Relaxed structures: amorphous Zr53Si30Al17 oxide

A learned potential made each cell by melting and quenching, and DFT then relaxed it at 0 K.

A cell of the glass, with its volume free (Al6O65Si10Zr18), relaxed in r2SCAN+rVV10:
99
Lattice="10.6122 0 0 0 10.6122 0 0 0 10.6122" pbc="T T T"
O 6.321 9.306 0.318
O 9.485 0.161 0.38
O 2.36 7.681 0.634
O 9.301 8.128 0.601
Al 5.826 0.326 0.734
O 8.129 3.033 0.687
O 4.018 3.547 0.673
O 4.057 0.259 0.828
Zr 2.813 1.878 0.903
O 1.39 0.342 1.1
Zr 10.118 4.063 1.065
O 0.372 5.853 1.246
O 1.434 3.459 1.436
Si 10.46 0.522 1.626
Zr 6.612 7.582 1.575
Si 1.594 6.779 1.727
O 8.156 6.35 1.95
O 4.957 6.75 2.028
O 10.052 2.029 2.085
O 6.616 0.897 2.186
Zr 9.506 8.258 2.563
Zr 7.997 2.266 2.77
O 9.058 4.254 2.79
O 2.548 5.936 2.784
O 0.99 7.851 2.815
O 3.007 1.904 2.935
O 10.207 10.111 2.86
O 7.483 8.882 3.014
Zr 2.535 3.868 3.227
Si 8.307 5.608 3.509
Al 4.988 5.824 3.506
O 3.191 9.422 3.501
O 4.507 4.122 3.63
O 6.719 6.084 3.887
O 9.488 6.76 3.906
O 8.469 0.861 4.111
O 7.05 3.146 4.224
Zr 2.5 7.705 4.354
Zr 6.676 10.323 4.354
O 5.163 1.116 4.494
Zr 3.141 0.427 4.615
O 1.202 0.95 4.79
Al 5.4 3.037 4.947
O 4.247 6.731 4.857
O 1.753 4.022 5.018
O 8.615 5.013 5.117
Zr 10.02 0.529 5.439
O 5.47 9.068 5.483
O 1.056 7.125 5.724
O 5.896 4.6 5.903
O 2.577 9.138 5.901
O 10.171 9.162 5.927
O 3.871 2.832 5.962
Zr 9.65 6.672 5.978
O 7.899 7.55 5.999
Zr 6.207 6.6 6.115
O 7.812 10.295 6.106
Si 2.566 3.717 6.397
O 9.304 2.206 6.525
Zr 7.766 3.795 6.485
O 6.362 2.246 6.591
O 3.636 0.421 6.83
O 2.928 5.116 7.123
Zr 4.28 9.06 7.116
Zr 1.026 8.796 7.223
O 9.958 5.013 7.285
O 0.684 0.379 7.445
O 1.782 2.775 7.428
Si 7.493 10.091 7.649
Zr 4.89 1.669 7.704
O 7.336 5.499 7.688
O 5.49 7.552 7.783
O 2.649 7.566 7.971
O 5.924 10.404 7.955
O 10.147 7.384 8.168
Al 9.311 1.932 8.256
Si 1.344 1.564 8.391
Si 2.688 6.014 8.445
O 8.619 0.342 8.479
O 7.7 8.755 8.593
O 7.973 3.007 8.692
O 4.33 3.272 8.706
Si 10.318 5.788 8.653
O 1.246 5.581 9.129
O 0.093 2.212 9.26
O 4.23 9.113 9.331
O 2.535 1.105 9.415
Al 7.457 5.627 9.402
Al 6.003 8.389 9.355
O 0.924 9.292 9.353
O 3.857 5.679 9.556
Zr 9.498 9.277 9.7
O 9.229 5.316 9.823
Si 4.533 4.257 9.94
O 6.146 1.587 10.073
Si 7.125 2.861 10.07
O 6.255 4.321 10.059
O 6.635 6.925 10.188
Zr 2.661 9.492 10.479

A cell of the glass, with its volume free (Al6O65Si10Zr18), relaxed in r2SCAN+rVV10:
99
Lattice="10.8131 0 0 0 10.8131 0 0 0 10.8131" pbc="T T T"
O 6.57 2.42 0.15
Zr 0.58 0.269 0.353
Al 2.96 3.08 0.474
O 4.029 1.627 0.575
O 3.63 7.134 0.575
O 9.813 1.863 0.665
Si 9.607 3.372 1.28
Zr 10.058 8.041 1.25
O 8.099 8.553 1.291
Zr 5.806 1.426 1.676
O 5.638 8.376 1.744
O 10.009 10.239 1.684
O 0.238 3.909 1.799
Si 4.047 8.085 1.804
O 3.41 9.572 1.793
O 7.409 0.187 2.104
O 1.625 0.64 2.076
O 8.455 3.981 2.206
O 2.821 3.409 2.28
O 0.948 7.845 2.288
Si 8.914 0.082 2.715
O 9.138 6.619 2.693
O 6.718 6.053 2.841
Si 2.868 10.749 2.77
O 5.81 2.864 2.964
Si 1.41 3.841 2.97
Zr 7.251 7.968 3.048
Si 8.166 5.329 3.094
O 4.176 0.85 3.151
O 3.634 7.527 3.306
O 9.401 1.433 3.438
O 1.442 5.329 3.591
O 8.914 9.616 3.849
Zr 1.553 7.189 4.021
O 1.038 2.814 4.154
O 2.547 9.957 4.216
Zr 4.404 2.701 4.351
O 6.155 9.249 4.492
O 8.275 4.913 4.657
Zr 4.272 8.867 4.87
O 7.804 7.467 4.993
O 10.809 8.02 5.001
Si 9.983 9.383 5.124
O 0.174 10.678 5.131
Zr 10.36 1.915 5.178
O 3.713 4.305 5.367
O 3.486 1.499 5.74
O 5.929 2.322 5.772
O 2.875 7.553 5.882
Al 7.994 6.03 5.987
Zr 2.038 0.015 6.203
O 8.678 1.244 6.207
O 9.69 3.517 6.278
Zr 7.083 8.804 6.425
O 1.404 5.042 6.534
O 5.288 7.684 6.468
O 9.112 9.486 6.509
O 4.004 10.017 6.476
Si 2.916 4.513 6.751
O 0.998 1.595 6.914
Zr 7.615 2.896 6.881
Zr 4.955 1.054 7.157
O 7.509 4.866 7.22
Si 3.871 7.291 7.161
Al 10.779 4.407 7.256
O 6.637 10.642 7.272
O 7.949 7.246 7.393
O 1.254 9.531 7.512
O 3.795 5.706 7.612
O 2.924 3.411 7.902
Zr 8.916 0.158 8.052
O 9.991 5.602 8.269
O 5.831 2.584 8.384
O 3.32 0.932 8.47
Al 1.808 2.186 8.503
O 8.436 2.141 8.617
O 3.633 7.948 8.62
O 0.328 3.4 8.736
Zr 8.005 6.089 9.085
Zr 1.695 8.707 9.191
O 10.495 0.768 9.257
O 1.59 6.647 9.372
O 8.134 9.815 9.399
Al 9.832 2.428 9.662
O 6.789 4.704 9.728
O 6.592 7.401 9.72
Si 5.909 3.371 9.843
Zr 3.48 5.865 9.881
Zr 0.237 5.274 10.023
Al 3.747 0.409 10.154
O 1.766 2.021 10.346
O 4.411 3.971 10.324
O 2.344 10.199 10.351
O 5.281 10.408 10.37
O 0.155 9.048 10.479
O 9.431 3.999 10.561
O 9.65 6.614 10.628
Zr 6.74 9.096 10.644
O 2.108 4.658 10.745

A cell of the glass, with its volume free (Al6O65Si10Zr18), relaxed in r2SCAN+rVV10:
99
Lattice="10.6499 0 0 0 10.6499 0 0 0 10.6499" pbc="T T T"
Al 4.624 2.314 0.132
Zr 3.917 9.515 0.241
O 0.53 4.251 0.26
O 5.821 8.36 0.427
O 5.987 5.349 0.604
O 8.492 4.406 0.717
O 8.761 7.481 0.843
O 7.577 10.304 0.808
O 0.644 7.151 0.899
Al 1.028 0.502 0.967
O 4.234 0.749 1.017
O 1.938 9.667 1.246
Zr 9.659 2.942 1.314
Zr 2.178 4.088 1.429
O 10.078 0.904 1.629
Zr 5.069 6.827 1.644
O 1.972 1.866 1.697
O 3.019 5.943 1.735
O 4.584 2.955 1.939
O 3.92 8.431 2.122
Zr 1.984 7.757 2.253
O 7.937 2.316 2.399
Zr 6.443 3.765 2.423
Si 8.483 7.644 2.414
Al 3.547 1.59 2.502
Zr 8.223 0.26 2.594
O 0.213 3.737 2.69
O 6.884 7.418 2.671
O 9.121 9.077 2.833
O 5.342 5.502 3.25
O 6.448 10.54 3.498
O 2.656 3.677 3.582
O 9.063 6.833 3.692
O 0.959 8.17 3.901
O 7.637 4.507 3.981
O 3.498 0.77 4.067
O 5.459 3.074 4.283
O 3.005 6.6 4.425
Zr 0.818 3.361 4.511
Zr 7.063 6.44 4.608
Zr 3.944 4.843 4.727
O 9.23 10.614 4.741
O 1.119 1.34 4.918
Zr 9.794 8.666 4.914
Zr 5.2 10.114 4.88
O 10.115 4.807 5.081
O 5.518 7.968 5.082
O 3.218 9.37 5.076
Si 2.322 0.193 5.289
O 9.545 2.548 5.447
Al 8.484 3.994 5.505
Zr 2.109 7.799 5.715
O 8.022 8.047 5.711
Al 10.182 0.965 5.805
Si 5.594 2.698 5.855
O 5.521 5.582 5.891
O 1.009 9.793 5.9
O 1.767 4.717 5.967
O 5.564 1.103 6.167
O 0.207 6.989 6.159
O 4.19 3.399 6.428
Si 0.286 5.38 6.359
O 8.066 5.587 6.396
O 6.929 3.384 6.522
O 2.9 0.671 6.731
Si 5.337 7.788 6.721
O 5.377 9.409 6.983
O 3.827 7.306 7.172
O 9.764 9.075 7.287
Al 6.558 5.116 7.353
O 10.498 0.982 7.583
O 10.317 4.791 7.706
O 6.395 7.047 7.696
Zr 8.469 7.661 7.733
Zr 4.406 0.306 8.024
O 1.713 8.004 7.986
O 1.48 2.886 8.316
Zr 3.267 3.737 8.371
Zr 0.773 9.795 8.363
O 2.521 5.577 8.601
Si 2.935 7.113 8.628
O 5.299 4.639 8.675
Si 0.291 1.961 8.842
O 4.413 2.032 8.978
O 7.629 4.889 8.966
O 2.957 10.046 9.12
O 7.759 8.818 9.188
O 9.78 6.824 9.288
O 9.689 2.64 9.622
Zr 9.653 4.774 9.605
O 5.581 10.296 9.645
O 0.9 0.832 9.852
Si 6.362 4.444 9.94
O 3.558 7.584 10.017
O 10.515 9.175 10.036
Si 6.816 9.435 10.327
O 3.316 3.592 10.486
O 6.287 2.977 10.645
Si 10.12 7.737 10.617

A cell of the glass, with its volume free (Al6O67Si11Zr18), relaxed in r2SCAN+rVV10:
102
Lattice="10.9314 0 0 0 10.9314 0 0 0 10.9314" pbc="T T T"
O 0.356 5.254 0.049
O 10.395 0.108 0.092
O 4.431 3.212 0.107
Zr 2.798 1.697 0.258
O 6.804 10.197 0.502
Si 6.352 5.706 0.599
O 4.653 8.909 0.597
O 0.354 7.943 0.684
O 7.013 7.118 0.752
O 4.685 5.922 0.921
Al 3.663 7.495 0.867
Al 10.115 1.716 0.98
O 0.836 2.237 1.24
O 2.678 0.208 1.648
Zr 10.338 9.446 1.631
O 6.7 4.514 1.656
O 9.053 2.804 1.991
Zr 6.719 8.827 1.969
O 3.015 3.034 2.097
O 2.759 7.734 2.269
O 8.648 8.833 2.266
O 9.819 0.489 2.375
Zr 4.623 4.131 2.45
Al 8.143 4.183 2.638
Al 1.516 2.611 2.801
O 8.61 5.782 3.083
Si 2.266 10.661 3.114
O 0.87 9.752 3.179
O 6.332 10.501 3.206
O 5.384 2.546 3.293
O 5.543 7.682 3.465
O 3.223 5.443 3.668
Zr 8.779 1.463 3.773
O 1.735 1.155 3.869
O 10.496 7.494 3.888
Zr 3.466 7.858 4.04
O 3.372 9.889 3.981
O 1.183 3.742 4.056
O 5.696 4.889 4.079
O 7.891 3.334 4.169
Si 9.315 6.508 4.316
Si 2.442 4.532 4.745
Si 6.145 10.924 4.721
O 10.192 1.959 5.036
O 8.1 7.538 5.007
O 9.231 9.941 4.98
O 7.234 1.158 5.093
Zr 6.03 3.083 5.081
Zr 6.137 6.528 5.141
Zr 0.227 8.939 5.13
O 4.869 0.872 5.347
Al 0.852 1.271 5.423
O 1.931 7.875 5.436
O 9.658 5.415 5.469
O 3.558 3.606 5.582
O 6.537 9.607 5.644
Si 8.108 9.081 5.78
O 4.384 7.157 5.863
O 1.634 5.153 6.032
O 1.079 10.632 6.136
Zr 10.348 3.805 6.42
O 6.519 4.69 6.41
O 1.044 2.502 6.621
O 10.706 7.744 6.755
Si 4.508 0.742 6.952
O 6.53 7.259 7.101
O 4.06 10.135 7.121
Zr 1.59 6.872 7.297
O 8.445 9.007 7.326
O 3.137 1.453 7.433
Zr 2.55 3.563 7.505
O 8.947 3.063 7.657
O 5.747 1.374 7.758
Zr 4.833 8.257 7.751
O 0.35 4.378 8.128
O 2.699 8.379 8.125
Zr 2.058 10.418 8.055
Zr 6.678 5.589 8.201
O 2.733 5.473 8.282
O 4.605 3.735 8.437
Zr 9.512 7.802 8.502
O 0.178 9.848 8.62
O 8.501 6.121 8.677
O 9.165 0.662 8.767
Si 8.936 2.238 9.046
O 4.932 6.608 8.986
O 0.467 7.069 9.128
O 5.604 9.435 9.142
Zr 5.637 2.325 9.58
Si 9.942 10.429 9.578
O 2.147 0.482 9.735
O 2.152 3.346 9.783
O 7.556 2.428 9.85
Al 0.448 3.94 9.854
Zr 3.879 5.036 9.905
O 9.152 9.083 10.034
O 6.265 4.866 10.131
O 10.097 2.697 10.157
O 4.754 0.646 10.496
Si 5.432 10.054 10.608
Si 0.893 6.745 10.688
O 2.557 6.673 10.691

A cell of the glass, with its volume free (Al6O67Si10Zr19), relaxed in r2SCAN+rVV10:
102
Lattice="10.8482 0 0 0 10.8482 0 0 0 10.8482" pbc="T T T"
O 7.012 2.293 0.14
O 9.957 5.397 0.452
Al 2.584 1.153 0.559
O 7.092 4.962 0.673
O 2.735 10.197 0.679
O 4.1 2.002 0.829
O 0.523 7.993 0.834
O 2.373 5.369 0.868
Al 6.193 0.721 1.007
O 9.754 2.229 1.01
O 8.762 8.292 0.962
Zr 7.093 6.936 1.196
O 7.904 0.138 1.274
O 5.342 9.949 1.513
Zr 8.64 3.991 1.727
Zr 0.6 5.974 1.768
O 1.57 1.58 1.929
Al 10.721 1.187 2.039
Zr 1.624 9.158 2.043
O 5.109 7.185 2.082
O 10.601 10.256 2.114
Si 4.656 2.497 2.278
O 5.919 1.561 2.54
O 4.886 4.102 2.602
O 2.317 7.382 2.564
Zr 8.566 9.594 2.557
Zr 3.672 5.835 2.731
O 10.351 4.528 2.797
O 7.213 8.163 2.84
O 7.834 5.727 2.945
O 8.027 3.041 3.336
Zr 5.32 8.904 3.319
O 3.662 2.28 3.539
O 1.85 4.895 3.45
O 10.712 7.056 3.509
O 3.351 9.771 3.522
O 10.513 1.702 3.66
Zr 1.655 2.433 4.016
O 6.905 10.231 4.024
O 1.123 9.15 4.427
O 9.309 9.03 4.502
Si 7.77 5.609 4.575
O 4.226 5.87 4.615
Si 10.672 8.194 4.694
Zr 9.276 2.79 4.835
Zr 0.354 5.355 4.84
Si 2.44 10.092 4.84
O 1.867 0.709 4.896
Zr 4.765 3.645 4.939
Al 6.771 0.776 5.107
O 9.155 4.933 5.121
O 6.492 4.813 5.208
O 5.493 8.234 5.201
O 0.354 3.418 5.304
O 8.524 0.946 5.453
O 5.814 2.129 5.491
O 7.641 6.94 5.492
O 2.839 3.194 5.601
Zr 7.524 8.915 5.909
O 0.041 7.257 5.996
O 3.207 9.731 6.182
Zr 5.361 6.483 6.368
O 1.687 5.4 6.504
O 6.394 10.612 6.551
Si 2.664 4.145 6.923
O 4.238 4.617 6.91
O 9.135 2.847 6.972
O 9.051 9.494 7.086
Zr 9.427 0.514 7.304
O 3.925 7.458 7.354
O 0.557 0.866 7.529
Si 3.283 8.922 7.581
O 6.671 8.083 7.67
O 1.958 3.182 8.022
Zr 0.96 6.849 7.961
O 1.772 8.649 8.093
O 10.294 5.089 8.221
Zr 5.836 0.647 8.313
Si 9.525 3.646 8.292
O 6.178 5.734 8.361
O 7.906 0.965 8.586
Si 1.085 1.946 8.62
O 5.465 2.527 8.614
O 4.17 9.863 8.607
Si 6.706 7.153 8.98
O 2.195 5.756 9.083
O 10.413 2.518 9.153
O 8.336 4.109 9.3
O 10.408 7.38 9.34
Al 9.46 5.83 9.666
Zr 6.177 3.985 9.791
O 8.034 6.803 9.816
O 1.848 1.377 9.885
O 9.8 10.313 10.091
O 5.86 0.012 10.192
O 4.508 4.989 10.339
O 5.98 7.828 10.305
Si 3.171 5.914 10.358
Zr 8.722 1.122 10.493
O 3.405 7.52 10.571
Al 10.063 8.624 10.59
Zr 4.46 9.228 10.636

A cell of the glass, with its volume free (Al6O67Si11Zr18), relaxed in r2SCAN+rVV10:
102
Lattice="10.8149 0 0 0 10.8149 0 0 0 10.8149" pbc="T T T"
O 9.624 8.631 0.07
Zr 4.985 5.704 0.241
O 10.343 1.038 0.459
O 9.318 5.596 0.595
O 2.19 8.976 0.778
O 4.74 1.256 0.866
O 3.733 3.928 0.982
Al 2.223 7.088 1.032
Al 10.213 7.297 1.014
O 4.872 9.589 1.066
O 1.323 2.85 1.217
O 7.344 2.301 1.388
O 6.69 5.69 1.353
Si 0.289 1.674 1.746
Si 8.213 5.616 1.821
Si 2.361 3.95 1.906
O 1.861 5.48 1.884
Zr 3.384 10.611 1.852
O 4.144 6.779 1.982
O 8.856 7.116 2.294
O 0.667 7.485 2.33
O 1.203 0.499 2.372
Zr 5.853 2.037 2.768
O 9.983 2.2 2.771
O 8.343 4.432 2.93
O 4 1.19 3.215
O 2.6 3.606 3.429
O 9.854 9.461 3.452
Si 9.536 3.52 3.629
O 10.784 4.514 3.563
Si 4.45 6.883 3.564
O 2.652 9.614 3.567
Si 9.069 8.073 3.65
Zr 0.973 6.136 3.869
O 7.56 8.292 4.044
O 6.747 0.903 4.086
Zr 0.753 10.241 4.087
O 5.1 3.24 4.245
O 4.771 8.364 4.232
O 2.962 6.731 4.307
Al 3.371 2.362 4.439
O 5.498 6.017 4.467
O 9.963 7.067 4.594
O 1.878 1.36 4.859
Al 3.052 8.503 4.923
O 9.14 2.965 5.077
O 1.262 8.602 5.311
Zr 6.419 8.056 5.604
Si 6.382 0.627 5.657
Zr 4.842 4.575 5.845
O 4.773 0.871 5.896
O 3.115 3.352 5.987
O 0.843 5.552 5.983
O 0.221 0.031 6.092
O 6.652 9.911 6.112
Si 1.283 1.244 6.343
O 7.949 6.953 6.395
O 7.273 1.565 6.66
Zr 9.801 6.655 6.666
O 3.365 8.573 6.666
Zr 8.959 2.572 7.034
O 6.206 4.065 7.009
O 0.541 2.484 7.106
Zr 1.837 4.364 7.259
O 9.416 4.609 7.321
Zr 1.316 9.234 7.316
O 2.349 0.495 7.365
O 3.525 5.508 7.375
O 5.644 7.184 7.416
O 10.185 8.669 7.412
Al 4.158 0.704 7.522
O 1.531 7.212 8.072
O 4.472 2.294 8.198
Zr 3.746 7.357 8.383
O 9.551 1.033 8.54
Al 6.085 3.104 8.502
Si 6.683 7.215 8.723
O 4.869 10.439 8.698
O 7.87 3.207 8.845
O 7.53 8.571 8.754
O 9.903 6.722 8.851
O 0.778 4.908 8.986
O 2.744 9.083 9.04
O 2.167 2.811 9.229
O 7.371 5.854 9.195
Si 0.668 6.485 9.218
Zr 9.237 9.528 9.259
Zr 9.118 4.846 9.354
O 0.595 10.181 9.359
Zr 0.508 1.703 9.534
O 6.24 1.719 9.778
O 5.207 4.148 9.772
O 5.427 7.363 9.808
O 9.971 3.127 10.087
Zr 3.935 2.507 10.201
Si 1.974 9.827 10.227
O 3.2 6.508 10.345
Zr 5.818 10.564 10.381
O 7.866 10.649 10.427
Zr 8.236 1.834 10.504
O 2.462 0.524 10.647
O 0.783 6.954 10.731
